Relaxed surfaces of HfTaZn7O4N5 (Cc)

Miller indices refer to the conventional cell with roughly a = 9.8 Å, b = 17.3 Å, c = 5.3 Å, beta = 90.1°. A slab's termination, or an adsorbate's site, needn't be the most stable one. Unless it was free, the lattice is the bulk crystal's, which may come from another functional.

A (010) slab with C added as an adsorbate (1 C, 2 Hf, 10 N, 8 O, 2 Ta and 14 Zn atoms), relaxed in RPBE with the first 18 atoms held:
37
Lattice="5.4491 0 0 -0.0593 10.0504 0 0 0 22.1147" pbc="T T F"
Hf 2.771 0.015 6.326
O 4.828 3.319 6.44
O 4.799 6.709 6.413
O 4.683 0.003 6.497
Zn 2.968 3.406 6.831
Zn 2.94 6.745 6.849
Zn 0.016 5.039 7.273
O 2.073 5.041 7.315
N 2.074 8.475 7.267
N 2.111 1.614 7.418
Zn 0.054 8.268 7.407
Zn 0.019 1.775 7.479
N 4.822 5.085 9.295
Ta 2.753 1.637 9.383
N 4.704 1.664 9.384
Zn 2.77 4.998 9.44
N 4.802 8.276 9.356
Zn 2.735 8.414 9.369
Zn 0.03 3.372 10.188
Ta -0.002 6.668 10.233
N 1.95 6.695 10.223
Zn 0.012 10.025 10.202
N 2.131 0.062 10.313
N 2.115 3.251 10.288
Zn 2.752 6.823 12.103
N 4.985 3.698 12.249
N 4.791 6.708 12.179
Zn 2.43 3.188 12.27
Zn 2.685 10.017 12.322
O 4.736 9.992 12.291
Zn 0.211 8.397 12.803
O 2.029 5.052 13.1
O 2.037 1.571 13.244
O 2.063 8.315 13.21
Zn 0.107 1.371 13.348
Hf 0.149 5.292 13.442
C 4.922 3.232 13.476

A (010) slab with C added as an adsorbate (1 C, 2 Hf, 10 N, 8 O, 2 Ta and 14 Zn atoms), relaxed in RPBE with the first 18 atoms held:
37
Lattice="5.4491 0 0 -0.0593 10.0504 0 0 0 22.1147" pbc="T T F"
Hf 2.771 0.015 6.326
O 4.828 3.319 6.44
O 4.799 6.709 6.413
O 4.683 0.003 6.497
Zn 2.968 3.406 6.831
Zn 2.94 6.745 6.849
Zn 0.016 5.039 7.273
O 2.073 5.041 7.315
N 2.074 8.475 7.267
N 2.111 1.614 7.418
Zn 0.054 8.268 7.407
Zn 0.019 1.775 7.479
N 4.822 5.085 9.295
Ta 2.753 1.637 9.383
N 4.704 1.664 9.384
Zn 2.77 4.998 9.44
N 4.802 8.276 9.356
Zn 2.735 8.414 9.369
N 2.091 3.257 10.228
Ta -0.006 6.662 10.224
Zn 0.017 10.024 10.22
N 2.124 0.056 10.313
Zn 0.025 3.376 10.266
N 1.944 6.696 10.261
Zn 2.815 3.249 12.165
N 4.917 6.462 12.243
Zn 2.357 6.89 12.25
Zn 2.749 0.09 12.315
O 4.812 0.1 12.276
N 4.786 3.426 12.282
Zn 0.233 1.774 12.77
O 2.007 5.036 13.06
O 2.081 1.738 13.233
O 2.008 8.506 13.216
Hf 0.13 4.82 13.447
Zn 0.083 8.773 13.369
C 4.864 6.91 13.491

A (010) slab (2 Hf, 10 N, 8 O, 2 Ta and 14 Zn atoms), relaxed in RPBE with the first 18 atoms held:
36
Lattice="5.4491 0 0 -0.0593 10.0504 0 0 0 22.1147" pbc="T T F"
Hf 2.771 0.015 6.326
O 4.828 3.319 6.44
O 4.799 6.709 6.413
O 4.683 0.003 6.497
Zn 2.968 3.406 6.831
Zn 2.94 6.745 6.849
Zn 0.016 5.039 7.273
O 2.073 5.041 7.315
N 2.074 8.475 7.267
N 2.111 1.614 7.418
Zn 0.054 8.268 7.407
Zn 0.019 1.775 7.479
N 4.822 5.085 9.295
Ta 2.753 1.637 9.383
N 4.704 1.664 9.384
Zn 2.77 4.998 9.44
N 4.802 8.276 9.356
Zn 2.735 8.414 9.369
Zn 0.039 3.39 10.242
Ta 0 6.662 10.23
N 1.95 6.689 10.23
Zn 0.015 10.022 10.176
N 2.127 0.059 10.319
N 2.106 3.251 10.258
Zn 2.716 6.798 12.135
Zn 2.811 3.242 12.206
N 4.808 6.638 12.195
Zn 2.773 0.011 12.338
O 4.832 0.014 12.29
N 4.83 3.454 12.345
Zn 0.251 1.722 12.749
Zn 0.22 8.43 12.779
O 1.932 5.027 13.119
O 2.106 1.682 13.196
O 2.078 8.343 13.175
Hf 0.02 5.04 13.289
